Relaxed structures from a DFT study of one B atom on free-standing monolayer h-BN with a single N vacancy; the relaxed defect's two sides differ

They can include metastable forms, forms that only their symmetry keeps from distorting, and reference structures, such as a clean host or a free molecule. Many lattices were held, and may come from another functional. Learned potentials proposed many of the starting structures, and made any amorphous part.

A sheet (36 B and 35 N atoms, net moment 1 μB), relaxed in r2SCAN+rVV10:
71
Lattice="14.9898 0 0 -7.4949 12.9816 0 0 0 14" pbc="T T F"
B 7.495 11.556 6.745
N 7.495 8.653 6.948
N 6.262 10.838 6.924
N 8.729 10.838 6.924
B 0 2.908 7.045
N 0 4.342 7.019
B -1.249 5.057 7.035
B 1.249 5.057 7.035
N -1.251 6.5 7.049
N 1.251 6.5 7.049
N 6.245 6.484 7.035
N 8.745 6.484 7.035
B 4.999 7.212 7.038
B 7.495 7.207 7.004
B 9.991 7.212 7.038
N 5.005 8.66 7.028
N 9.985 8.66 7.028
B 6.255 9.383 6.967
B 8.735 9.383 6.967
N -1.212 2.144 7.073
N 1.212 2.144 7.073
B 2.472 2.867 7.097
B 12.517 2.867 7.097
N -2.487 4.317 7.056
N 2.487 4.317 7.057
N 4.989 4.317 7.11
N 7.495 4.318 7.122
N 10.001 4.317 7.109
B 3.74 5.041 7.073
B 6.242 5.039 7.089
B 8.748 5.039 7.088
B 11.25 5.041 7.072
N -3.747 6.489 7.055
N 3.747 6.489 7.056
B -2.501 7.219 7.064
B 0 7.222 7.069
B 2.502 7.219 7.064
N -2.505 8.663 7.097
N 0 8.665 7.119
N 2.505 8.664 7.097
B -3.757 9.384 7.087
B -1.254 9.384 7.141
B 1.254 9.384 7.141
B 3.758 9.384 7.087
N -3.769 10.827 7.149
N 3.769 10.827 7.148
B -5.025 11.546 7.114
B 5.025 11.546 7.113
N 4.954 0.003 7.246
N 7.495 0.003 7.247
N 10.035 0.003 7.245
B 1.086 0.703 7.231
B 3.677 0.714 7.238
B 6.226 0.716 7.239
B 8.764 0.716 7.239
B 11.313 0.714 7.237
B 13.904 0.703 7.231
N 3.719 2.153 7.185
N 6.236 2.158 7.21
N 8.754 2.158 7.21
N 11.271 2.153 7.184
B 4.98 2.873 7.17
B 7.495 2.875 7.183
B 10.01 2.873 7.169
N -1.258 10.827 7.202
N 1.258 10.827 7.202
B -2.517 11.543 7.21
B 0 11.543 7.224
B 2.517 11.543 7.21
N -5.108 12.978 7.255
N 5.108 12.978 7.255

A sheet (37 B and 35 N atoms), relaxed in r2SCAN+rVV10:
72
Lattice="14.9898 0 0 -7.4949 12.9816 0 0 0 14" pbc="T T F"
N 6.246 2.164 6.428
N 8.741 2.164 6.433
B 7.494 2.885 6.397
N 4.996 4.329 6.43
N 7.494 4.327 6.374
N 9.991 4.329 6.433
B 6.245 5.048 6.398
B 8.743 5.048 6.398
N 6.244 6.489 6.434
N 8.744 6.489 6.432
B 6.25 0.722 6.477
B 8.737 0.722 6.483
B 5 2.888 6.488
B 9.987 2.888 6.493
B 3.749 5.053 6.482
B 11.238 5.053 6.48
N -3.747 6.492 6.459
N -1.249 6.489 6.528
N 1.246 6.49 6.532
N 3.744 6.492 6.466
B -2.499 7.212 6.499
B -0.001 7.212 6.525
B 2.496 7.213 6.507
B 4.993 7.207 6.485
B 7.494 7.206 6.492
B 9.994 7.207 6.479
N -2.5 8.656 6.525
N -0.001 8.655 6.509
N 2.497 8.656 6.536
B -1.251 9.376 6.522
B 1.248 9.376 6.529
N -1.252 10.818 6.526
N 1.25 10.818 6.534
B -0.001 11.539 6.502
N -0.001 12.98 6.461
N 5.01 0.001 6.579
N 9.977 0.001 6.59
N 3.76 2.172 6.647
N 2.505 4.34 6.585
N 12.483 4.34 6.585
B -1.251 5.048 6.612
B 1.249 5.048 6.614
N 4.988 8.642 6.592
N 9.999 8.642 6.582
B -3.75 9.375 6.608
B 3.747 9.375 6.62
B -2.5 11.54 6.607
B 2.497 11.54 6.618
B 3.779 0.728 6.731
B 11.208 0.728 6.741
N 11.227 2.172 6.654
B 2.519 2.91 6.735
B 12.468 2.91 6.739
N -0.001 4.322 6.72
N 7.494 8.639 6.652
B 6.234 9.344 6.74
B 8.754 9.344 6.735
N -3.753 10.821 6.714
N 3.75 10.82 6.727
B -0.001 2.892 6.949
B -4.992 11.536 6.944
N 2.56 0.017 7.01
N 12.427 0.017 7.019
N 1.294 2.21 7.013
N 13.693 2.21 7.017
N 6.228 10.755 7.018
N 8.76 10.755 7.012
B 4.989 11.536 6.953
B 1.379 0.797 7.287
B 13.61 0.797 7.292
B 7.494 11.389 7.29
B 0 0 7.626

A sheet (37 B and 35 N atoms), relaxed in r2SCAN+rVV10:
72
Lattice="14.9898 0 0 -7.4949 12.9816 0 0 0 14" pbc="T T F"
N 7.494 4.328 6.145
B 6.244 5.053 6.142
N 3.737 6.488 6.141
N 6.239 6.497 6.116
N 8.734 6.498 6.147
B 4.986 7.214 6.119
B 7.487 7.225 6.12
N 2.477 8.641 6.143
N 4.981 8.657 6.111
N 7.477 8.676 6.109
B 3.724 9.361 6.127
B 6.229 9.388 6.115
N 3.716 10.802 6.135
N 6.216 10.838 6.13
B 4.955 11.515 6.142
B 7.406 11.651 6.141
B 13.796 0.586 6.196
B 6.24 0.718 6.218
B 8.738 0.714 6.174
B 11.244 0.704 6.177
N 11.253 2.14 6.181
N 6.243 2.163 6.187
N 8.745 2.157 6.165
B 12.52 2.824 6.21
B 4.998 2.891 6.215
B 7.495 2.884 6.162
B 9.999 2.874 6.17
N 2.492 4.325 6.243
N 4.995 4.331 6.176
N 9.993 4.317 6.17
N 12.499 4.283 6.212
B -1.256 5.026 6.222
B 1.236 5.036 6.243
B 3.741 5.048 6.181
B 11.245 5.03 6.193
B 8.743 5.051 6.151
N -1.265 6.472 6.201
N 1.233 6.477 6.194
N 11.228 6.483 6.202
B -2.513 7.204 6.209
B -0.018 7.198 6.195
B 2.481 7.2 6.158
B 9.977 7.23 6.193
N -2.519 8.646 6.232
N -0.02 8.642 6.19
N 9.956 8.686 6.233
B -1.27 9.367 6.224
B 1.227 9.363 6.167
B 8.701 9.432 6.169
N -1.268 10.811 6.238
N 1.226 10.808 6.168
N 8.666 10.914 6.18
B -0.022 11.531 6.198
B 2.472 11.528 6.156
N -0.009 12.976 6.195
N 2.493 12.97 6.167
N 5.002 12.952 6.176
B 3.764 0.737 6.303
N 13.789 2.056 6.251
N 3.747 2.171 6.296
N -0.01 4.303 6.27
B -3.765 9.384 6.296
B -2.523 11.525 6.32
N -2.508 12.979 6.279
N 2.477 0.041 6.381
B 0.004 2.861 6.376
B 2.494 2.893 6.36
N -3.756 10.808 6.423
N 1.246 2.19 6.571
B -5.026 11.511 6.639
B 1.332 0.791 6.867
B -5.682 12.54 7.891
